Relaxed structures: Pnnm InS(101) on 6H SiC(0001)B

1 cell of InS(101) on 8 of SiC(0001)B, with [10-1] along [11-20]; the film is strained by +2.8% and −0.5% in the plane and −0.5% along its normal. The learned potential PET-MAD placed the film on the substrate, for up to three pairs of terminations. DFT then relaxed up to 6 Å on each side of the interface, with the rest of the substrate held and the rest of the film rigid, and the same atoms of each slab alone.

The interface (72 C, 32 In, 32 S and 72 Si atoms), relaxed in r2SCAN+rVV10:
208
Lattice="6.1485 0 0 0 10.6495 0 0 0 60.48" pbc="T T F"
C 4.612 4.437 7.793
C 1.537 9.762 7.793
Si 4.612 0.888 8.432
Si 1.537 6.212 8.432
Si 1.535 0.819 8.681
Si 3.133 3.585 8.682
Si 6.09 3.586 8.684
Si 4.61 6.144 8.681
Si 0.059 8.91 8.682
Si 3.015 8.91 8.684
C 3.088 1.767 9.137
C 6.134 1.767 9.141
C 1.537 4.454 9.141
C 0.013 7.091 9.137
C 3.06 7.092 9.141
C 4.611 9.778 9.141
C 4.611 4.438 9.498
C 1.537 9.762 9.498
Si 3.079 1.77 11.111
Si 6.141 1.772 11.113
Si 1.537 4.445 11.112
Si 0.005 7.095 11.111
Si 3.067 7.096 11.113
Si 4.612 9.77 11.112
Si 4.611 4.436 11.28
Si 1.537 9.761 11.28
C 1.536 2.662 11.715
C 4.611 7.987 11.715
C 3.091 0.009 11.764
C 6.13 0.011 11.764
C 4.609 2.641 11.765
C 0.017 5.334 11.764
C 3.056 5.335 11.764
C 1.535 7.965 11.765
Si 0 0 13.658
Si 3.074 0 13.658
Si 1.537 2.662 13.658
Si 4.611 2.662 13.658
Si 0 5.325 13.658
Si 3.074 5.325 13.658
Si 1.537 7.987 13.658
Si 4.611 7.987 13.658
C 0 1.775 14.289
C 3.074 1.775 14.289
C 1.537 4.437 14.289
C 4.611 4.437 14.289
C 0 7.1 14.289
C 3.074 7.1 14.289
C 1.537 9.762 14.289
C 4.611 9.762 14.289
Si 0 1.775 16.174
Si 3.074 1.775 16.174
Si 1.537 4.437 16.174
Si 4.611 4.437 16.174
Si 0 7.1 16.174
Si 3.074 7.1 16.174
Si 1.537 9.762 16.174
Si 4.611 9.762 16.174
C 1.537 0.887 16.8
C 4.611 0.887 16.8
C 0 3.55 16.8
C 3.074 3.55 16.8
C 1.537 6.212 16.8
C 4.611 6.212 16.8
C 0 8.875 16.8
C 3.074 8.875 16.8
Si 1.537 0.887 18.686
Si 4.611 0.887 18.686
Si 0 3.55 18.686
Si 3.074 3.55 18.686
Si 1.537 6.212 18.686
Si 4.611 6.212 18.686
Si 0 8.875 18.686
Si 3.074 8.875 18.686
C 0 0 19.31
C 3.074 0 19.31
C 1.537 2.662 19.31
C 4.611 2.662 19.31
C 0 5.325 19.31
C 3.074 5.325 19.31
C 1.537 7.987 19.31
C 4.611 7.987 19.31
Si 0 0 21.201
Si 3.074 0 21.201
Si 1.537 2.662 21.201
Si 4.611 2.662 21.201
Si 0 5.325 21.201
Si 3.074 5.325 21.201
Si 1.537 7.987 21.201
Si 4.611 7.987 21.201
C 1.537 0.887 21.832
C 4.611 0.887 21.832
C 0 3.55 21.832
C 3.074 3.55 21.832
C 1.537 6.212 21.832
C 4.611 6.212 21.832
C 0 8.875 21.832
C 3.074 8.875 21.832
Si 1.537 0.887 23.717
Si 4.611 0.887 23.717
Si 0 3.55 23.717
Si 3.074 3.55 23.717
Si 1.537 6.212 23.717
Si 4.611 6.212 23.717
Si 0 8.875 23.717
Si 3.074 8.875 23.717
C 0.005 1.776 24.349
C 3.076 1.778 24.35
C 4.613 4.437 24.346
C 0 7.099 24.328
C 3.073 7.099 24.328
C 1.54 9.766 24.344
C 4.613 9.774 24.323
C 1.536 4.433 24.354
Si 0.011 1.782 26.242
Si 3.102 1.786 26.245
Si 4.619 4.436 26.243
Si 0.011 7.126 26.213
Si 3.058 7.12 26.216
Si 1.551 9.758 26.24
Si 4.621 9.788 26.198
Si 1.543 4.451 26.253
C 3.075 5.336 26.846
C 1.531 7.995 26.838
C 4.608 8.03 26.766
C 0.011 0.006 26.856
C 3.095 0.019 26.865
C 1.559 2.667 26.898
C 4.638 2.66 26.876
C 0.009 5.346 26.86
Si 4.562 8.037 28.631
Si 0.092 0.005 28.746
Si 3.229 5.474 28.724
Si 5.986 5.478 28.74
Si 1.563 2.494 28.778
Si 4.694 2.692 28.795
Si 1.541 7.973 28.776
Si 3.136 10.575 28.767
C 4.614 4.447 29.335
C 3.114 7.184 29.305
C 6.06 7.221 29.308
C 3.18 1.756 29.439
C 1.579 9.728 29.354
C 0.032 1.728 29.458
S 1.533 4.492 29.751
S 3.219 2.052 31.267
In 5.061 7.152 31.441
In 1.816 9.452 31.617
In 4.123 4.542 31.702
In 0.624 1.29 31.796
S 4.349 9.538 31.933
S 1.365 7.088 32.207
S 0.834 2.222 34.277
S 3.929 4.041 34.378
In 4.293 9.854 34.488
In 1.219 7.027 34.684
S 3.74 7.42 34.897
S 0.644 9.489 34.889
In 3.252 1.741 35.096
In 0.168 4.499 35.152
In 3.74 7.052 37.384
In 0.667 9.824 37.38
S 3.405 2.066 37.712
S 0.332 4.158 37.711
S 0.12 7.391 37.79
S 3.194 9.485 37.79
In 5.931 1.721 38.122
In 2.86 4.503 38.117
In 0.279 7.052 40.335
In 3.355 9.824 40.331
S 6.092 2.066 40.663
S 3.019 4.158 40.662
S 2.808 7.391 40.741
S 5.881 9.485 40.741
In 2.47 1.721 41.074
In 5.547 4.503 41.068
In 2.967 7.052 43.286
In 6.042 9.824 43.282
S 2.631 2.066 43.614
S 5.707 4.158 43.613
S 5.495 7.391 43.692
S 2.42 9.485 43.692
In 5.157 1.721 44.025
In 2.086 4.503 44.019
In 5.654 7.052 46.237
In 2.581 9.824 46.234
S 5.319 2.066 46.565
S 2.245 4.158 46.564
S 2.034 7.391 46.644
S 5.107 9.485 46.643
In 1.696 1.721 46.976
In 4.774 4.503 46.97
In 2.194 7.122 49.22
In 5.273 9.763 49.213
S 1.888 2.112 49.535
S 4.961 4.12 49.533
S 4.725 7.352 49.537
S 1.652 9.532 49.538
In 4.429 1.655 49.927
In 1.356 4.574 49.919
In 5.121 7.247 52.134
In 2.053 9.633 52.137
In 1.176 1.644 52.281
In 4.252 4.581 52.285
S 4.783 2.128 52.436
S 1.712 4.099 52.43
S 1.412 7.328 52.547
S 4.487 9.547 52.572

The strained slab of Pnnm InS(101) alone (32 In and 32 S atoms), relaxed in r2SCAN+rVV10:
64
Lattice="6.1485 0 0 0 10.6495 0 0 0 34.56" pbc="T T F"
S 4.443 2.278 6.936
S 1.369 4.488 6.93
S 1.086 7.731 7.013
S 4.159 9.685 7.012
In 4.712 7.24 7.209
In 1.638 10.176 7.207
In 0.733 2.179 7.344
In 3.806 4.588 7.344
In 1.457 7.238 9.515
In 4.532 10.178 9.514
S 1.13 2.293 9.939
S 4.204 4.474 9.94
S 3.986 7.717 9.921
S 0.912 9.7 9.919
In 3.662 2.058 10.235
In 0.588 4.708 10.236
In 4.165 7.326 12.488
In 1.092 10.097 12.483
S 3.83 2.339 12.815
S 0.757 4.431 12.814
S 0.545 7.665 12.893
S 3.619 9.759 12.893
In 0.207 1.994 13.226
In 3.285 4.777 13.22
In 0.704 7.326 15.439
In 3.78 10.097 15.435
S 0.369 2.339 15.766
S 3.444 4.431 15.765
S 3.233 7.665 15.845
S 0.158 9.759 15.844
In 2.895 1.994 16.177
In 5.972 4.777 16.172
In 3.392 7.326 18.39
In 0.319 10.097 18.386
S 3.056 2.339 18.718
S 6.132 4.431 18.716
S 5.92 7.665 18.796
S 2.845 9.759 18.795
In 5.582 1.994 19.128
In 2.511 4.777 19.123
In 6.079 7.326 21.341
In 3.006 10.097 21.337
S 5.744 2.339 21.669
S 2.671 4.431 21.668
S 2.459 7.665 21.747
S 5.532 9.759 21.746
In 2.121 1.994 22.079
In 5.199 4.777 22.074
In 2.619 7.395 24.323
In 5.698 10.037 24.316
S 2.313 2.385 24.638
S 5.386 4.393 24.636
S 5.15 7.626 24.641
S 2.077 9.805 24.641
In 4.854 1.928 25.03
In 1.781 4.848 25.023
In 5.546 7.52 27.237
In 2.478 9.906 27.24
In 1.601 1.917 27.384
In 4.677 4.854 27.388
S 5.208 2.401 27.539
S 2.137 4.373 27.534
S 1.837 7.601 27.65
S 4.912 9.821 27.675

The interface (72 C, 32 In, 32 S and 72 Si atoms), relaxed in r2SCAN+rVV10:
208
Lattice="6.1485 0 0 0 10.6495 0 0 0 57.6" pbc="T T F"
Si 0.003 1.832 6.938
Si 1.49 4.412 6.939
Si 4.657 4.412 6.937
Si 3.077 7.157 6.938
Si 1.583 9.737 6.937
Si 4.564 9.737 6.939
C 6.148 0.001 7.161
C 1.524 2.672 7.189
C 4.631 2.674 7.192
C 3.073 5.326 7.161
C 6.148 5.307 7.189
C 1.556 7.999 7.192
C 4.599 7.997 7.189
C 3.073 10.631 7.189
Si 3.074 0.032 9.052
Si 1.565 2.648 9.052
Si 4.585 2.648 9.053
Si -0.001 5.357 9.052
Si 1.511 7.972 9.053
Si 4.639 7.972 9.052
Si 0 0.001 9.164
Si 3.074 5.326 9.164
C 0 1.78 9.698
C 3.074 1.776 9.718
C 1.532 4.436 9.698
C 4.616 4.436 9.699
C 0 7.101 9.718
C 3.074 7.105 9.698
C 1.541 9.76 9.699
C 4.606 9.761 9.698
Si 0 1.775 11.599
Si 3.074 1.775 11.599
Si 1.537 4.437 11.599
Si 4.611 4.437 11.599
Si 0 7.1 11.599
Si 3.074 7.1 11.599
Si 1.537 9.762 11.599
Si 4.611 9.762 11.599
C 1.537 0.887 12.225
C 4.611 0.887 12.225
C 0 3.55 12.225
C 3.074 3.55 12.225
C 1.537 6.212 12.225
C 4.611 6.212 12.225
C 0 8.875 12.225
C 3.074 8.875 12.225
Si 1.537 0.887 14.111
Si 4.611 0.887 14.111
Si 0 3.55 14.111
Si 3.074 3.55 14.111
Si 1.537 6.212 14.111
Si 4.611 6.212 14.111
Si 0 8.875 14.111
Si 3.074 8.875 14.111
C 0 0 14.735
C 3.074 0 14.735
C 1.537 2.662 14.735
C 4.611 2.662 14.735
C 0 5.325 14.735
C 3.074 5.325 14.735
C 1.537 7.987 14.735
C 4.611 7.987 14.735
Si 0 0 16.626
Si 3.074 0 16.626
Si 1.537 2.662 16.626
Si 4.611 2.662 16.626
Si 0 5.325 16.626
Si 3.074 5.325 16.626
Si 1.537 7.987 16.626
Si 4.611 7.987 16.626
C 1.537 0.887 17.257
C 4.611 0.887 17.257
C 0 3.55 17.257
C 3.074 3.55 17.257
C 1.537 6.212 17.257
C 4.611 6.212 17.257
C 0 8.875 17.257
C 3.074 8.875 17.257
Si 1.537 0.887 19.142
Si 4.611 0.887 19.142
Si 0 3.55 19.142
Si 3.074 3.55 19.142
Si 1.537 6.212 19.142
Si 4.611 6.212 19.142
Si 0 8.875 19.142
Si 3.074 8.875 19.142
C 0 1.775 19.768
C 3.074 1.775 19.768
C 1.537 4.437 19.768
C 4.611 4.437 19.768
C 0 7.1 19.768
C 3.074 7.1 19.768
C 1.537 9.762 19.768
C 4.611 9.762 19.768
Si 0 1.775 21.654
Si 3.074 1.775 21.654
Si 1.537 4.437 21.654
Si 4.611 4.437 21.654
Si 0 7.1 21.654
Si 3.074 7.1 21.654
Si 1.537 9.762 21.654
Si 4.611 9.762 21.654
C 0 0 22.278
C 3.074 0 22.278
C 1.537 2.662 22.278
C 4.611 2.662 22.278
C 0 5.325 22.278
C 3.074 5.325 22.278
C 1.537 7.987 22.278
C 4.611 7.987 22.278
Si 0.007 5.316 24.14
Si 0.001 0 24.196
Si 3.079 0.008 24.199
Si 1.536 2.658 24.18
Si 4.604 2.66 24.182
Si 3.08 5.33 24.176
Si 1.543 7.996 24.165
Si 4.611 7.996 24.17
C 0.004 7.085 24.73
C 3.065 1.782 24.835
C 6.139 1.78 24.824
C 1.531 4.434 24.774
C 4.635 4.439 24.773
C 3.074 7.12 24.796
C 1.546 9.764 24.825
C 4.614 9.762 24.841
Si 0.008 7.059 26.579
Si 6.129 1.764 26.73
Si 1.556 4.452 26.657
Si 4.632 4.46 26.656
Si 3.078 7.103 26.694
Si 1.522 9.751 26.739
Si 3.058 1.81 26.774
Si 4.645 9.752 26.77
C 3.107 3.618 27.249
C 1.5 0.891 27.33
C 4.58 0.888 27.339
C 0.022 3.569 27.345
C 1.543 6.202 27.273
C 4.612 6.227 27.266
C 0.028 8.792 27.262
C 3.089 8.872 27.392
In 3.094 5.199 28.959
In 0.034 7.427 29.128
Si 0.031 3.48 29.208
Si 3.076 9.049 29.25
In 1.663 0.599 29.601
In 4.732 1.309 29.593
S 1.864 3.227 30.3
S 5.407 5.183 30.348
S 2.333 7.345 30.391
S 4.899 9.341 30.356
S 0.879 0.12 32.226
S 3.944 1.767 32.256
In 0.605 4.855 32.765
In 3.667 7.646 32.856
S 3.163 5.201 33.011
S 0.083 7.303 33.008
In 0.034 2.224 33.244
In 3.11 10.299 33.236
In 3.357 4.862 35.501
In 0.283 7.634 35.497
S 6.097 1.967 35.828
S 3.021 10.525 35.829
S 5.885 5.201 35.907
S 2.81 7.295 35.907
In 2.476 2.313 36.234
In 5.547 10.18 36.24
In 2.971 7.634 38.448
In 6.044 4.862 38.452
S 2.635 1.967 38.779
S 5.708 10.525 38.78
S 2.424 5.201 38.858
S 5.497 7.295 38.858
In 5.164 2.313 39.185
In 2.086 10.18 39.191
In 2.583 4.862 41.404
In 5.658 7.634 41.4
S 5.323 1.967 41.73
S 2.247 10.525 41.731
S 5.111 5.201 41.81
S 2.036 7.295 41.809
In 1.702 2.313 42.136
In 4.773 10.18 42.142
In 5.27 4.862 44.355
In 2.197 7.634 44.351
S 1.862 1.967 44.681
S 4.935 10.525 44.682
S 1.65 5.201 44.761
S 4.724 7.295 44.76
In 4.39 2.313 45.087
In 1.312 10.18 45.093
In 1.81 4.931 47.337
In 4.889 7.573 47.33
S 4.577 1.929 47.65
S 4.341 5.162 47.655
S 1.268 7.341 47.655
S 1.504 10.571 47.652
In 0.973 2.384 48.036
In 4.045 10.114 48.044
In 4.738 5.056 50.251
In 1.669 7.442 50.254
In 3.868 2.391 50.402
In 0.792 10.103 50.398
S 1.329 1.909 50.547
S 4.399 10.587 50.553
S 1.029 5.138 50.664
S 4.103 7.357 50.689

The interface (72 C, 32 In, 32 S and 72 Si atoms), relaxed in r2SCAN+rVV10:
208
Lattice="6.1485 0 0 0 10.6495 0 0 0 57.6" pbc="T T F"
Si 1.538 0.93 6.916
Si 0.037 3.525 6.916
Si 3.036 3.524 6.915
Si 4.613 6.254 6.916
Si 3.112 8.85 6.916
Si 6.11 8.849 6.915
C 0.026 1.786 7.201
C 3.053 1.784 7.197
C 1.537 4.404 7.2
C 4.61 4.434 7.163
C 3.1 7.111 7.201
C 6.127 7.109 7.197
C 4.611 9.728 7.2
C 1.536 9.758 7.163
Si 3.081 1.769 9.082
Si 6.143 1.771 9.083
Si 1.538 4.443 9.082
Si 0.007 7.094 9.082
Si 3.068 7.096 9.083
Si 4.612 9.768 9.082
Si 4.611 4.436 9.174
Si 1.537 9.761 9.174
C 3.078 0 9.716
C 6.144 0.002 9.716
C 1.538 2.662 9.735
C 4.61 2.658 9.716
C 0.003 5.325 9.716
C 3.07 5.327 9.716
C 1.536 7.982 9.716
C 4.612 7.986 9.735
Si 0 0 11.621
Si 3.074 0 11.621
Si 1.537 2.662 11.621
Si 4.611 2.662 11.621
Si 0 5.325 11.621
Si 3.074 5.325 11.621
Si 1.537 7.987 11.621
Si 4.611 7.987 11.621
C 0 1.775 12.252
C 3.074 1.775 12.252
C 1.537 4.437 12.252
C 4.611 4.437 12.252
C 0 7.1 12.252
C 3.074 7.1 12.252
C 1.537 9.762 12.252
C 4.611 9.762 12.252
Si 0 1.775 14.137
Si 3.074 1.775 14.137
Si 1.537 4.437 14.137
Si 4.611 4.437 14.137
Si 0 7.1 14.137
Si 3.074 7.1 14.137
Si 1.537 9.762 14.137
Si 4.611 9.762 14.137
C 1.537 0.887 14.763
C 4.611 0.887 14.763
C 0 3.55 14.763
C 3.074 3.55 14.763
C 1.537 6.212 14.763
C 4.611 6.212 14.763
C 0 8.875 14.763
C 3.074 8.875 14.763
Si 1.537 0.887 16.648
Si 4.611 0.887 16.648
Si 0 3.55 16.648
Si 3.074 3.55 16.648
Si 1.537 6.212 16.648
Si 4.611 6.212 16.648
Si 0 8.875 16.648
Si 3.074 8.875 16.648
C 0 0 17.273
C 3.074 0 17.273
C 1.537 2.662 17.273
C 4.611 2.662 17.273
C 0 5.325 17.273
C 3.074 5.325 17.273
C 1.537 7.987 17.273
C 4.611 7.987 17.273
Si 0 0 19.164
Si 3.074 0 19.164
Si 1.537 2.662 19.164
Si 4.611 2.662 19.164
Si 0 5.325 19.164
Si 3.074 5.325 19.164
Si 1.537 7.987 19.164
Si 4.611 7.987 19.164
C 1.537 0.887 19.795
C 4.611 0.887 19.795
C 0 3.55 19.795
C 3.074 3.55 19.795
C 1.537 6.212 19.795
C 4.611 6.212 19.795
C 0 8.875 19.795
C 3.074 8.875 19.795
Si 1.537 0.887 21.68
Si 4.611 0.887 21.68
Si 0 3.55 21.68
Si 3.074 3.55 21.68
Si 1.537 6.212 21.68
Si 4.611 6.212 21.68
Si 0 8.875 21.68
Si 3.074 8.875 21.68
C 0 1.775 22.306
C 3.074 1.775 22.306
C 1.537 4.437 22.306
C 4.611 4.437 22.306
C 0 7.1 22.306
C 3.074 7.1 22.306
C 1.537 9.762 22.306
C 4.611 9.762 22.306
Si 0.005 1.784 24.203
Si 3.078 1.782 24.203
Si 1.527 4.439 24.221
Si 4.611 4.443 24.217
Si 0.004 7.094 24.202
Si 3.078 7.098 24.181
Si 1.534 9.762 24.179
Si 4.619 9.76 24.179
C 3.078 10.638 24.748
C 6.148 0.015 24.806
C 4.62 2.666 24.84
C 3.065 5.332 24.838
C 1.558 7.988 24.786
C 4.606 7.983 24.788
C 1.54 2.663 24.854
C 6.139 5.33 24.852
Si 3.081 10.611 26.599
Si 0.003 0.001 26.709
Si 3.054 5.316 26.749
Si 1.556 8.009 26.672
Si 4.63 8 26.674
Si 1.57 2.654 26.787
Si 4.596 2.654 26.758
Si 6.131 5.359 26.795
C 3.101 1.696 27.286
C 0.032 7.168 27.275
C 1.536 9.775 27.287
C 4.617 9.752 27.295
C 0.014 1.771 27.412
C 1.506 4.44 27.365
C 4.572 4.442 27.357
C 3.096 7.12 27.368
In 0.02 8.754 28.978
In 3.112 0.328 29.149
Si 3.104 7.033 29.23
Si 0.007 1.952 29.269
In 4.74 4.151 29.625
In 1.658 4.864 29.617
S 4.937 6.78 30.321
S 5.408 0.25 30.41
S 1.829 2.241 30.376
S 2.335 8.739 30.368
S 3.952 3.673 32.247
S 0.869 5.318 32.278
In 3.681 8.407 32.784
In 0.594 0.549 32.879
S 3.157 0.205 33.031
S 0.09 8.754 33.032
In 0.034 3.201 33.259
In 3.107 5.778 33.266
In 3.358 0.536 35.519
In 0.283 8.414 35.523
S 3.023 5.519 35.849
S 5.885 0.197 35.928
S 6.096 3.428 35.85
S 2.811 8.753 35.929
In 2.473 3.082 36.261
In 5.551 5.865 36.256
In 6.046 0.536 38.47
In 2.97 8.414 38.474
S 2.635 3.428 38.802
S 5.71 5.519 38.8
S 2.424 0.197 38.879
S 5.499 8.753 38.88
In 5.161 3.082 39.212
In 2.09 5.865 39.207
In 2.584 0.536 41.421
In 5.658 8.414 41.425
S 5.111 0.197 41.83
S 5.322 3.428 41.753
S 2.249 5.519 41.752
S 2.038 8.753 41.831
In 1.7 3.082 42.163
In 4.777 5.865 42.158
In 5.272 0.536 44.372
In 2.196 8.414 44.376
S 1.861 3.428 44.704
S 4.936 5.519 44.703
S 1.65 0.197 44.781
S 4.725 8.753 44.782
In 4.387 3.082 45.114
In 1.316 5.865 45.109
In 1.815 0.475 47.351
In 4.885 8.483 47.358
S 4.343 0.244 47.676
S 4.579 3.474 47.673
S 1.503 5.481 47.672
S 1.267 8.714 47.676
In 0.972 3.017 48.066
In 4.047 5.936 48.058
In 4.744 0.345 50.275
In 1.664 8.608 50.273
In 3.866 3.006 50.419
In 0.794 5.943 50.423
S 1.325 3.49 50.574
S 4.403 5.461 50.569
S 1.029 0.26 50.71
S 4.103 8.69 50.685
